Relaxed point defects in SnSr2O4 (P42/ncm)

Each is one defect in a periodic cell, named by the atoms that it adds and removes. Nearby atoms may have rearranged, and its site needn't be the most stable one. Unless it was free, the lattice is the bulk crystal's, which may come from another functional.

Sn in place of one O atom (O63Sn17Sr32, charge +1, atomic moments summing to 0.9 μB), loosely relaxed in r2SCAN:
112
Lattice="11.5454 0 0 0 11.5454 0 0 0 12.5017" pbc="T T T"
Sn 0.169 0.177 0.027
Sn 2.934 8.622 0.05
Sn 5.871 11.539 0.028
Sn 8.608 2.943 0.07
O 7.237 4.414 0.149
Sn 5.756 5.777 0.145
Sn 11.534 5.876 0.051
O 10.074 7.254 0.089
Sn 8.714 8.73 0.06
O 10.276 10.149 0.099
O 4.221 7.081 0.215
O 4.552 9.932 0.194
O 7.42 10.264 0.159
O 10.089 4.393 0.334
O 4.372 4.239 0.362
Sr 8.777 0.096 1.823
Sr 0.08 8.678 1.821
Sr 2.977 0.024 1.854
Sr 5.786 2.787 1.877
Sr 0.075 2.898 1.888
Sr 2.799 5.706 1.867
Sr 8.61 5.891 1.891
Sr 5.898 8.607 1.892
O 0.094 0.171 2.112
O 5.813 0.216 2.058
O 2.673 2.658 2.058
O 8.482 2.67 2.094
O 0.221 5.991 2.079
O 2.666 8.633 2.073
O 8.592 8.572 2.093
O 5.986 5.986 2.168
O 3 5.475 4.248
O 11.336 8.776 4.177
O 8.772 11.363 4.181
O 5.484 2.978 4.263
O 11.394 3.117 4.276
O 8.926 5.505 4.262
O 5.517 8.928 4.252
O 3.125 11.417 4.277
Sr 2.885 2.855 4.436
Sr 8.729 2.926 4.438
Sr 11.49 5.694 4.421
Sr 2.93 8.738 4.422
Sr 8.705 8.706 4.441
Sr 5.698 11.5 4.416
Sr 11.471 11.455 4.404
Sr 5.663 5.655 4.479
O 7.183 7.179 5.929
O 1.362 1.359 6.024
O 7.15 1.406 6.012
O 1.408 7.157 5.989
O 10.067 1.416 6.184
O 7.248 4.257 6.228
O 4.257 7.249 6.218
Sn 11.521 8.587 6.18
O 1.413 10.057 6.153
Sn 8.591 11.526 6.185
Sn 11.536 2.844 6.312
Sn 5.751 2.867 6.279
Sn 8.647 5.733 6.276
Sn 2.865 5.756 6.256
O 10.098 7.151 6.294
Sn 5.736 8.647 6.264
O 9.973 9.974 6.341
O 7.161 10.095 6.285
Sn 2.846 11.528 6.308
O 1.46 4.248 6.434
O 4.236 1.469 6.484
O 4.405 4.409 6.535
O 10.126 4.282 6.717
O 4.296 10.126 6.693
Sr 11.312 11.314 7.763
Sr 5.957 0.055 8.078
Sr 8.544 2.812 8.116
Sr 3.038 3.09 8.114
Sr 5.843 5.85 8.126
Sr 0.043 5.932 8.098
Sr 2.793 8.539 8.083
Sr 8.562 8.566 8.071
O 8.546 0.137 8.236
O 0.131 8.543 8.234
O 5.968 2.731 8.32
O 2.703 5.954 8.299
O 8.397 5.98 8.298
O 5.983 8.396 8.279
O 2.421 0.002 8.394
O 0.125 2.44 8.425
Sn 1.24 1.172 9.783
O 11.278 11.313 10.097
O 3.347 3.405 10.408
O 8.697 3.268 10.495
O 11.227 5.765 10.479
O 3.269 8.605 10.467
O 8.747 8.78 10.494
O 5.879 11.201 10.454
O 5.711 5.749 10.57
Sr 5.777 3.075 10.726
Sr 3.001 5.829 10.72
Sr 8.587 5.869 10.723
Sr 5.874 8.573 10.684
Sr 11.466 8.783 10.675
Sr 3.471 11.042 10.668
Sr 8.737 11.493 10.682
Sr 11.125 3.377 10.77
O 1.374 7.339 12.235
O 4.28 1.262 12.34
O 7.148 1.549 12.25
O 1.682 10.202 12.327
O 10.027 1.521 12.395
Sn 2.84 2.836 12.39
O 7.18 7.313 12.442
O 1.412 4.435 12.454

Sn in place of one O atom (O63Sn17Sr32, charge +5, atomic moments summing to 0.6 μB), relaxed in r2SCAN:
112
Lattice="11.5454 0 0 0 11.5454 0 0 0 12.5017" pbc="T T T"
Sn 2.874 2.859 0.024
O 9.907 1.318 0.07
Sn 0.061 5.738 0.081
O 4.215 7.035 0.12
Sn 2.868 8.639 0.087
Sn 8.635 8.686 0.102
O 1.49 10.163 0.079
Sn 5.749 11.49 0.106
Sn 11.504 11.541 0.09
O 10.28 4.185 0.165
O 10.066 7.148 0.275
O 10.142 10.042 0.343
O 4.395 10.014 0.357
Sr 11.498 2.808 1.883
Sr 5.834 2.924 1.927
O 8.368 2.862 1.919
O 5.871 5.576 1.91
Sr 8.562 5.702 1.864
Sr 2.797 5.873 1.935
Sr 5.772 8.439 1.863
Sr 0.056 8.557 1.874
Sr 2.737 11.518 1.934
Sr 8.625 11.539 1.894
O 5.988 0.353 2.04
O 3.126 2.66 1.99
O 0.142 0.223 2.102
O 0.248 5.723 2.099
O 2.71 8.483 2.108
O 8.307 8.596 2.094
O 11.226 3.043 4.216
O 3.174 5.455 4.239
O 5.611 8.752 4.201
O 11.208 8.797 4.19
O 3.167 11.441 4.221
O 8.689 11.504 4.242
Sr 8.636 2.843 4.402
Sr 3.035 2.909 4.44
O 5.794 3.112 4.35
O 8.485 5.424 4.352
Sr 5.741 5.709 4.397
Sr 5.742 11.479 4.437
Sr 11.342 5.642 4.475
Sr 2.932 8.738 4.463
Sr 8.631 8.659 4.467
Sr 11.412 11.431 4.455
O 1.494 1.484 5.929
O 1.362 7.155 5.884
O 1.389 10.081 6.139
Sn 11.53 2.839 6.217
Sn 2.817 5.749 6.214
O 7.086 7.126 6.166
O 10.023 7.126 6.232
O 4.204 7.283 6.221
Sn 11.482 8.597 6.201
Sn 5.723 8.67 6.229
O 7.159 10.094 6.208
Sn 2.855 11.535 6.227
O 10.165 1.294 6.266
O 7.221 1.477 6.299
O 1.38 4.314 6.266
Sn 8.626 11.479 6.27
O 4.369 1.444 6.403
Sn 5.769 2.895 6.363
Sn 8.558 5.695 6.409
O 10.014 4.24 6.533
O 10.022 10.012 6.456
O 4.299 10.116 6.457
O 4.294 4.278 6.628
O 7.12 4.258 7.003
Sr 8.95 2.496 8.026
Sr 2.737 2.738 8.043
Sr 5.426 6.137 7.991
Sr 2.748 8.672 8.041
Sr 0.018 5.843 8.065
Sr 8.579 8.622 8.109
Sr 0.02 11.457 8.051
Sr 5.794 11.453 8.079
O 2.588 0.051 8.249
O 2.696 6.008 8.249
O 0.126 2.624 8.274
O 0.161 8.503 8.259
O 5.846 8.651 8.303
O 8.523 11.524 8.325
O 8.59 6.024 8.448
O 5.732 2.517 8.873
Sr 7.143 4.307 9.595
O 8.992 2.888 10.389
O 5.505 5.967 10.38
O 3.148 2.404 10.501
O 11.508 5.7 10.521
O 3.01 8.731 10.528
O 11.443 11.37 10.531
O 5.203 0.068 10.567
Sr 2.822 6.01 10.633
O 8.957 8.719 10.562
Sr 2.607 11.364 10.6
Sn 5.175 2.148 10.732
Sr 11.474 2.924 10.662
Sr 5.636 8.625 10.694
Sr 11.538 8.727 10.702
Sr 8.84 11.457 10.679
Sr 9.075 6.182 10.776
O 6.849 1.722 11.967
O 4.754 3.782 12.13
O 7.521 4.632 12.108
O 7.09 7.348 12.349
O 7.298 10.282 12.329
O 1.34 1.546 12.403
Sn 8.637 2.929 12.399
O 1.758 4.479 12.404
Sn 5.798 5.722 12.378
O 1.344 7.305 12.376

Sn in place of one O atom (O63Sn17Sr32, charge -1, atomic moments summing to 0.6 μB), loosely relaxed in r2SCAN:
112
Lattice="11.5454 0 0 0 11.5454 0 0 0 12.5017" pbc="T T T"
O 10.004 1.359 0.053
Sn 8.705 2.918 0.054
Sn 0.01 5.754 0.081
Sn 5.784 5.81 0.069
O 4.27 7.155 0.12
O 10.054 7.159 0.06
Sn 2.874 8.618 0.087
Sn 8.641 8.656 0.096
O 1.378 10.026 0.065
Sn 11.474 11.509 0.075
O 1.466 4.355 0.315
O 4.381 4.374 0.294
O 7.304 10.168 0.34
O 10.217 4.237 0.351
O 4.383 9.939 0.363
O 10.099 10.049 0.4
Sr 2.865 0.045 1.8
Sr 5.794 2.832 1.806
Sr 8.534 0.139 1.871
Sr 0.166 2.77 1.855
Sr 2.83 5.818 1.869
Sr 8.659 5.816 1.897
Sr 0.03 8.55 1.893
Sr 5.873 8.565 1.877
O 5.822 0.325 2.005
O 2.827 2.559 1.989
O 0.215 0.187 2.094
O 8.418 2.767 2.086
O 0.132 6.03 2.105
O 6.021 5.958 2.105
O 8.488 8.338 2.112
O 2.619 8.425 2.116
O 5.504 3.038 4.217
O 11.406 3.204 4.196
O 3.04 5.462 4.233
O 5.609 8.95 4.228
O 8.794 11.217 4.196
O 3.145 11.382 4.203
O 8.94 5.685 4.266
O 11.259 8.722 4.258
Sr 2.971 2.891 4.392
Sr 8.754 3.027 4.425
Sr 5.705 5.675 4.439
Sr 11.492 5.755 4.448
Sr 2.954 8.735 4.436
Sr 8.714 8.657 4.444
Sr 11.45 11.399 4.419
Sr 5.685 11.524 4.394
O 1.433 1.445 5.861
O 7.226 1.436 5.874
O 10.101 1.431 6.042
O 1.443 7.188 5.988
O 7.214 7.234 5.981
O 7.224 4.35 6.079
O 4.331 7.203 6.102
O 1.422 10.07 6.063
Sn 0.01 2.875 6.207
Sn 5.797 2.876 6.246
Sn 5.753 8.677 6.244
Sn 2.852 11.539 6.232
Sn 8.64 11.541 6.205
Sn 2.9 5.74 6.252
Sn 8.658 5.784 6.293
Sn 11.54 8.635 6.289
O 4.329 1.429 6.393
O 1.452 4.306 6.419
O 7.192 10.118 6.41
O 10.124 4.346 6.533
O 10.103 7.208 6.488
O 10.068 10.066 6.522
O 4.346 4.307 6.592
O 4.297 10.103 6.575
Sr 11.389 0.039 8.05
Sr 5.786 5.863 8.042
Sr 2.859 8.561 8.039
Sr 5.918 0.087 8.142
Sr 2.739 2.771 8.137
Sr 8.78 2.827 8.051
Sr 0.141 5.817 8.117
Sr 8.507 8.616 8.124
O 2.389 0.083 8.197
O 8.645 0.282 8.245
O 0.01 2.574 8.243
O 6.243 2.78 8.217
O 8.356 5.897 8.323
O 2.787 6.085 8.263
O 5.863 8.348 8.256
O 0.292 8.546 8.328
O 2.324 3.572 10.333
O 6.338 10.839 10.349
Sr 2.165 10.995 10.426
O 8.903 3.186 10.479
Sr 6.42 3.427 10.46
O 5.626 5.745 10.48
O 11.324 5.679 10.52
O 3.018 8.706 10.496
O 8.879 8.734 10.533
O 11.267 11.198 10.5
Sr 5.653 8.576 10.645
Sr 11.509 3.005 10.659
Sr 2.947 5.851 10.662
Sr 8.776 5.874 10.704
Sr 11.388 8.562 10.723
Sr 8.669 11.44 10.681
Sn 4.312 1.371 10.769
O 1.302 1.414 12.209
O 7.2 1.592 12.225
O 1.412 7.208 12.284
O 7.133 7.323 12.282
Sn 2.859 2.945 12.374
Sn 5.796 11.453 12.419
O 7.388 4.522 12.495

Sn in place of one Sr atom (O64Sn17Sr31, charge +2), loosely relaxed in r2SCAN:
112
Lattice="11.5454 0 0 0 11.5454 0 0 0 12.5017" pbc="T T T"
O 4.346 1.454 -0.001
Sn 2.894 2.894 0.008
Sn 8.663 2.901 0.002
Sn 11.54 5.779 0.02
O 10.094 7.214 0.027
Sn 2.9 8.663 0.002
Sn 8.653 8.653 0.04
O 7.22 10.098 0.015
Sn 5.779 11.54 0.018
O 7.182 4.345 0.149
O 4.341 7.179 0.17
O 10.103 10.099 0.237
O 10.106 4.332 0.332
O 4.337 10.101 0.328
O 4.348 4.345 0.427
Sr 2.792 0.039 1.814
Sr 8.633 0.075 1.819
Sr 0.044 2.786 1.815
Sr 5.886 2.786 1.828
Sr 2.785 5.884 1.832
Sr 0.074 8.63 1.819
Sr 8.599 5.834 1.858
Sr 5.834 8.599 1.862
O 0.192 0.18 1.981
O 8.481 2.635 2.027
O 2.662 2.667 2.03
O 2.628 8.496 2.028
O 5.992 0.221 2.056
O 0.228 5.985 2.056
O 8.472 8.482 2.054
O 5.999 5.991 2.366
O 11.333 3.006 4.206
O 5.75 3.564 4.232
O 8.84 5.459 4.213
O 3.564 5.775 4.235
O 5.451 8.826 4.217
O 11.403 8.919 4.206
O 3.025 11.349 4.209
O 8.925 11.406 4.207
Sn 5.584 5.589 4.28
Sr 2.874 2.857 4.389
Sr 8.732 2.869 4.406
Sr 11.369 5.666 4.409
Sr 2.874 8.727 4.409
Sr 8.804 8.8 4.359
Sr 5.668 11.361 4.409
Sr 11.507 11.509 4.394
O 6.693 6.686 5.63
O 7.091 1.329 5.87
O 1.333 7.095 5.875
O 1.395 1.393 5.996
O 4.282 1.585 6.026
O 1.59 4.278 5.99
O 9.88 7.354 6.126
O 7.351 9.879 6.115
Sn 2.911 0.016 6.246
Sn 0.018 2.911 6.242
Sn 8.618 5.721 6.213
Sn 5.722 8.613 6.217
Sn 11.528 8.651 6.232
Sn 8.65 11.529 6.232
O 10.031 1.525 6.348
Sn 5.81 2.904 6.284
Sn 2.903 5.806 6.286
O 1.524 10.032 6.334
O 7.435 4.085 6.438
O 4.476 4.473 6.518
O 10.23 4.454 6.532
O 4.096 7.419 6.475
O 4.448 10.219 6.54
O 10.199 10.2 6.538
Sr 0.114 0.115 8.057
Sr 5.828 0.055 8.118
Sr 8.658 2.77 8.132
Sr 2.875 2.882 8.108
Sr 0.05 5.83 8.122
Sr 5.858 5.858 8.108
Sr 2.767 8.667 8.13
Sr 8.683 8.682 8.102
O 8.401 6.102 8.206
O 6.117 8.4 8.208
O 8.372 0.124 8.261
O 2.796 0.261 8.278
O 5.864 2.598 8.297
O 0.27 2.803 8.272
O 2.585 5.832 8.296
O 0.128 8.379 8.262
O 11.309 11.319 10.41
O 3.155 3.145 10.493
O 8.801 3.195 10.485
O 5.57 5.586 10.485
O 11.301 5.597 10.486
O 3.201 8.783 10.484
O 8.769 8.762 10.5
O 5.59 11.308 10.483
Sr 8.714 5.781 10.646
Sr 5.781 8.717 10.642
Sr 5.725 2.93 10.666
Sr 11.49 2.997 10.669
Sr 2.922 5.724 10.663
Sr 11.439 8.704 10.675
Sr 8.703 11.441 10.673
Sr 2.994 11.491 10.673
O 1.45 1.455 12.152
O 7.218 1.452 12.2
O 1.449 7.221 12.203
Sn 0.004 0.004 12.438
O 10.107 1.456 12.424
O 7.176 7.182 12.367
O 1.461 10.112 12.408
O 1.458 4.349 12.491
Sn 5.75 5.751 12.5

Sn in place of one Sr atom (O64Sn17Sr31, charge +1, atomic moments summing to 0.8 μB), loosely relaxed in r2SCAN:
112
Lattice="11.5454 0 0 0 11.5454 0 0 0 12.5017" pbc="T T T"
Sn 8.658 2.894 0.002
Sn 11.54 5.773 0.014
O 10.095 7.211 0.04
Sn 2.894 8.658 0.001
Sn 8.65 8.65 0.042
O 7.215 10.098 0.033
Sn 5.775 11.539 0.013
O 7.192 4.335 0.077
O 4.332 7.188 0.081
O 4.332 4.328 0.334
O 10.099 4.332 0.335
O 4.335 10.096 0.332
O 10.099 10.095 0.289
Sr 2.798 0.049 1.818
Sr 8.606 0.072 1.832
Sr 0.054 2.799 1.819
Sr 5.859 2.796 1.801
Sr 2.796 5.856 1.802
Sr 0.077 8.609 1.832
Sr 8.588 5.823 1.862
Sr 5.826 8.59 1.862
O 0.202 0.201 2.002
O 2.674 2.673 2.025
O 8.455 2.656 2.033
O 2.656 8.458 2.033
O 5.973 0.237 2.051
O 0.24 5.973 2.052
O 8.447 8.448 2.062
O 5.906 5.905 2.183
O 11.347 3.033 4.207
O 5.628 3.452 4.212
O 8.909 5.496 4.213
O 3.455 5.635 4.212
Sn 5.568 5.566 4.206
O 5.491 8.905 4.214
O 11.378 8.908 4.208
O 3.04 11.352 4.207
O 8.915 11.382 4.208
Sr 2.89 2.888 4.399
Sr 8.736 2.917 4.418
Sr 11.4 5.675 4.418
Sr 2.917 8.736 4.418
Sr 8.737 8.738 4.403
Sr 5.679 11.397 4.417
Sr 11.494 11.489 4.403
O 6.978 6.978 5.817
O 7.112 1.363 5.872
O 1.364 7.111 5.872
O 1.385 1.384 5.986
O 4.274 1.569 6.08
O 1.57 4.273 6.075
Sn 2.907 0.014 6.247
Sn 0.015 2.908 6.247
Sn 8.632 5.756 6.226
O 9.965 7.328 6.18
Sn 5.757 8.632 6.227
Sn 0 8.655 6.234
O 7.328 9.965 6.176
Sn 8.656 11.544 6.234
O 10.033 1.527 6.32
Sn 5.796 2.915 6.279
Sn 2.915 5.794 6.28
O 1.528 10.031 6.314
O 7.392 4.149 6.388
O 4.151 7.39 6.395
O 10.211 4.433 6.542
O 4.433 10.21 6.543
O 10.194 10.193 6.548
O 4.419 4.418 6.616
Sr 5.852 0.05 8.102
Sr 0.102 0.098 8.068
Sr 8.634 2.801 8.11
Sr 2.858 2.862 8.09
Sr 0.051 5.847 8.104
Sr 5.886 5.884 8.07
Sr 2.796 8.638 8.111
Sr 8.65 8.653 8.098
O 2.759 0.249 8.28
O 8.408 0.156 8.271
O 5.922 2.591 8.294
O 0.25 2.76 8.28
O 2.589 5.916 8.295
O 8.46 6.055 8.256
O 0.157 8.406 8.271
O 6.058 8.458 8.256
O 11.307 11.313 10.435
O 3.122 3.118 10.469
O 8.835 3.154 10.478
O 5.581 5.585 10.46
O 11.303 5.588 10.482
O 3.159 8.827 10.477
O 8.808 8.8 10.503
O 5.584 11.307 10.48
Sr 5.714 2.941 10.656
Sr 11.482 2.983 10.667
Sr 2.939 5.711 10.656
Sr 8.713 5.751 10.66
Sr 5.754 8.715 10.659
Sr 11.454 8.706 10.675
Sr 2.98 11.48 10.666
Sr 8.702 11.452 10.675
O 1.441 1.443 12.157
O 7.211 1.449 12.197
O 1.446 7.214 12.197
O 7.184 7.187 12.321
O 1.451 10.103 12.449
O 4.331 1.441 12.488
O 10.1 1.447 12.458
Sn 2.883 2.883 12.492
O 1.445 4.333 12.486
Sn 5.751 5.75 12.489
Sn 11.542 11.541 12.467
